Relaxed structures from a DFT study of the etch step (*O)3Si(NH2) + HCl(g) → (*O)2SiCl(NH2) + *OH (HCl breaking the Si-O back bond) on α-cristobalite SiO2(101) with 4.9 single silanols per nm²

They can include metastable forms, forms that only their symmetry keeps from distorting, and reference structures, such as a clean host or a free molecule. Many lattices were held, and may come from another functional. Learned potentials proposed many of the starting structures, and made any amorphous part.

A slab (1 Cl, 18 H, 1 N, 63 O and 32 Si atoms), relaxed in r2SCAN+rVV10 with the first 40 atoms held:
115
Lattice="12.8567 0 0 -2.0524 12.6918 0 0 0 22.5" pbc="T T F"
H 7.08 2.814 6
H 3.353 5.987 6
H -0.375 9.16 6
H 8.755 12.333 6
H 1.73 0.184 6.474
H 10.859 3.357 6.474
H 7.132 6.53 6.474
H 3.405 9.703 6.474
O 5.86 1.102 7.332
O 2.133 4.275 7.332
O 11.262 7.448 7.332
O 7.535 10.621 7.332
Si 6.589 2.542 7.355
Si 2.862 5.715 7.355
Si -0.866 8.888 7.355
Si 8.264 12.061 7.355
Si 2.254 0.294 7.843
O 9.266 0.518 7.774
Si 11.383 3.467 7.843
O 5.539 3.691 7.774
Si 7.656 6.64 7.843
O 1.812 6.864 7.774
Si 3.929 9.813 7.843
O 10.942 10.037 7.774
O 0 2.816 7.898
O 9.129 5.989 7.898
O 5.402 9.162 7.898
O 1.675 12.335 7.898
Si 5.232 0.017 8.345
O 2.383 1.84 8.29
Si 1.505 3.19 8.345
O 11.512 5.013 8.29
Si 10.634 6.363 8.345
O 7.785 8.186 8.29
Si 6.907 9.536 8.345
O 4.058 11.358 8.29
O 7.806 2.577 8.414
O 4.078 5.75 8.414
O 0.351 8.923 8.414
O 9.48 12.096 8.414
Si 1.645 8.064 8.849
Si 9.104 1.718 8.858
O 10.407 2.67 8.869
Si 5.378 4.895 8.852
O 6.68 5.849 8.865
O 2.954 9.015 8.866
Si 10.785 11.238 8.855
O -0.773 12.198 8.862
O 5.275 0.643 9.836
O 1.525 3.847 9.815
O 10.646 7.024 9.815
O 6.967 10.144 9.835
O 1.399 7.475 10.33
O 8.887 1.134 10.361
O 5.181 4.333 10.352
O 10.631 10.671 10.358
H 5.34 11.892 10.896
O -0.016 2.234 11.202
Si 0.806 3.629 11.236
O 9.105 5.456 11.238
Si 4.573 0.483 11.284
Si 9.953 6.839 11.258
O 5.462 8.528 11.319
Si 6.274 9.929 11.277
O 1.808 11.729 11.332
O 3.497 1.671 11.529
O -0.193 4.856 11.54
O 5.197 11.135 11.479
O 8.978 8.082 11.577
Si 9.367 1.445 11.891
Si 5.632 4.537 11.894
Si 1.89 7.687 11.856
Si -1.77 10.944 11.893
O 3.355 7.025 12.029
O 7.107 3.93 12.141
O 10.817 0.801 12.166
O 9.525 3.03 12.151
O 2.041 9.25 12.214
O -0.3 10.353 12.194
O -1.68 12.526 12.207
O 5.733 6.095 12.316
O 5.715 0.687 12.403
Si 12.372 1.188 12.357
O 1.947 3.626 12.385
Si 8.645 4.371 12.355
O 11.113 6.816 12.384
Si 4.871 7.46 12.374
O 7.401 9.974 12.43
Si 1.268 10.655 12.434
Si 3.28 2.771 12.708
Si -0.431 5.939 12.725
O 4.561 3.753 12.814
O 0.849 6.927 12.837
Si 8.772 9.167 12.775
O 9.998 10.219 12.836
O 8.3 0.761 12.889
Si 6.846 0.46 13.525
O -0.232 1.882 13.812
O 8.85 5.008 13.837
O 5.003 8.191 13.823
H 4.88 10.813 13.869
O 1.551 11.238 13.919
O 2.929 2.067 14.132
O -0.779 5.172 14.118
H 0.669 1.796 14.16
H -0.451 4.27 14.228
H 9.762 5.072 14.156
H 8.407 7.521 14.243
O 8.687 8.441 14.215
H 2.496 11.318 14.161
N 4.546 11.659 14.316
H 3.574 1.476 14.534
H 4.733 7.709 14.608
Cl 6.517 1.851 14.997
H 4.786 11.639 15.299
